Relaxed surfaces of GeLa2S2Ba (P-3m1)

Miller indices refer to the conventional cell with roughly a = 4.4 Å, c = 10.5 Å. A slab's termination, or an adsorbate's site, needn't be the most stable one. Unless it was free, the lattice is the bulk crystal's, which may come from another functional.

A (01-12) slab (5 Ba, 5 Ge, 10 La and 10 S atoms), relaxed in r2SCAN:
30
Lattice="4.3873 0 0 0 13.2098 0 0 0 28.3622" pbc="T T F"
Ba 0 4.375 7.937
S 2.194 6.715 7.956
Ge 2.194 10.96 8.016
S 2.194 2.089 8.073
La 0 8.881 8.08
La 0 13.151 8.112
S 0 8.882 11.006
La 2.194 11.074 11.049
La 2.194 2.138 11.106
S 0 4.295 11.075
Ba 2.194 6.576 11.075
Ge 0 13.206 11.095
La 0 0.052 14.143
S 2.194 11.083 14.113
Ge 2.194 2.186 14.181
La 0 4.319 14.219
S 2.194 6.498 14.249
Ba 0 8.791 14.181
S 0 0.077 17.287
La 2.194 2.234 17.256
Ge 0 4.375 17.268
La 2.194 6.508 17.313
Ba 2.194 11.005 17.287
S 0 8.699 17.356
S 2.194 2.283 20.289
La 0 4.43 20.251
Ge 2.194 6.622 20.346
La 0 8.7 20.282
S 2.194 10.866 20.406
Ba 0 13.206 20.425

A (01-13) slab (10 Ba, 10 Ge, 20 La and 20 S atoms), relaxed in r2SCAN:
60
Lattice="8.7746 0 0 -2.1937 15.7061 0 0 0 28.8697" pbc="T T F"
Ba 0.001 3.142 7.904
S 2.097 1.254 8.52
S 6.677 1.256 8.52
La 2.195 15.064 8.925
La 6.58 14.935 8.978
Ge 0.025 12.84 9.317
Ge 4.361 12.839 9.315
La 2.192 10.85 9.766
La 6.582 10.858 9.76
S -0.004 8.697 10.036
S 4.391 8.723 10.049
Ba 2.23 6.493 10.535
Ba 6.545 6.491 10.536
S 0.001 4.235 10.741
S 4.387 4.289 11.075
La 2.231 2.114 11.401
La 6.545 2.114 11.401
Ge 4.387 0.002 11.851
Ge -2.194 15.704 11.873
La -0.002 13.609 12.239
La 4.389 13.608 12.239
S 2.197 11.449 12.625
S 6.578 11.45 12.619
Ba 0 9.218 13.133
Ba 4.387 9.214 13.149
S 2.174 6.976 13.584
S 6.6 6.975 13.585
La 4.387 4.839 14.036
La 0 4.85 14.065
Ge 2.194 2.757 14.435
Ge 6.581 2.757 14.435
La 0 0.676 14.834
La 4.387 0.665 14.804
S 0.019 14.245 15.286
S 4.368 14.246 15.285
Ba 2.194 12.003 15.737
Ba 6.581 12.007 15.721
S -0.003 9.772 16.245
S 4.39 9.771 16.251
La 2.196 7.612 16.631
La 6.579 7.613 16.631
Ge 0 5.512 17.019
Ge 4.387 5.517 16.997
La 2.157 3.401 17.468
La 6.617 3.401 17.468
S 0.001 1.226 17.795
S 4.386 1.28 18.129
Ba -0.036 14.728 18.335
Ba 4.423 14.73 18.334
S 2.197 12.524 18.833
S 6.577 12.498 18.821
La 0.002 10.371 19.104
La 4.386 10.363 19.109
Ge 2.168 8.381 19.553
Ge 6.607 8.382 19.555
La -0.001 6.157 19.945
La 4.388 6.286 19.892
S 6.485 4.259 20.35
S 2.29 4.261 20.35
Ba 4.387 2.373 20.966

A (01-11) slab (8 Ba, 8 Ge, 16 La and 16 S atoms), relaxed in r2SCAN:
48
Lattice="8.7746 0 0 -2.1937 11.4538 0 0 0 30.1375" pbc="T T F"
Ba 0.002 5.524 7.85
S 2.058 7.5 8.541
S 6.718 7.503 8.533
La 4.384 9.353 9.185
La -0.001 9.459 9.253
Ge 8.736 0.001 9.743
Ge 2.236 11.424 9.736
La 2.226 1.999 10.415
La 6.55 2.005 10.42
S 0.002 4.146 10.619
S 4.386 4.011 11.01
Ba 2.236 6.29 11.399
Ba 6.537 6.292 11.396
S 4.386 8.561 12.004
S 0 8.558 12.061
La 2.192 10.653 12.673
La 6.58 10.661 12.665
Ge 2.185 1.264 13.279
Ge 6.588 1.26 13.318
La 0.001 3.316 13.924
La 4.384 3.315 13.9
S 2.179 5.393 14.498
S 6.596 5.396 14.487
Ba -0.003 7.619 15.071
Ba 4.391 7.616 15.067
S 2.209 9.842 15.64
S 6.566 9.839 15.651
La 2.197 0.466 16.237
La 6.58 0.465 16.214
Ge -0.007 2.522 16.819
Ge 4.396 2.517 16.859
La 2.195 4.582 17.465
La 6.582 4.574 17.472
S 0.001 6.674 18.133
S 4.387 6.677 18.077
Ba 2.151 8.945 18.738
Ba 6.625 8.943 18.741
S 0.001 11.224 19.128
S 4.385 11.089 19.518
La 0.031 1.776 19.717
La 4.355 1.782 19.723
Ge 2.152 3.811 20.401
Ge 6.62 3.78 20.394
La 4.388 5.776 20.884
La 0.003 5.882 20.952
S 2.329 7.735 21.596
S 6.444 7.732 21.604
Ba 4.386 9.711 22.288
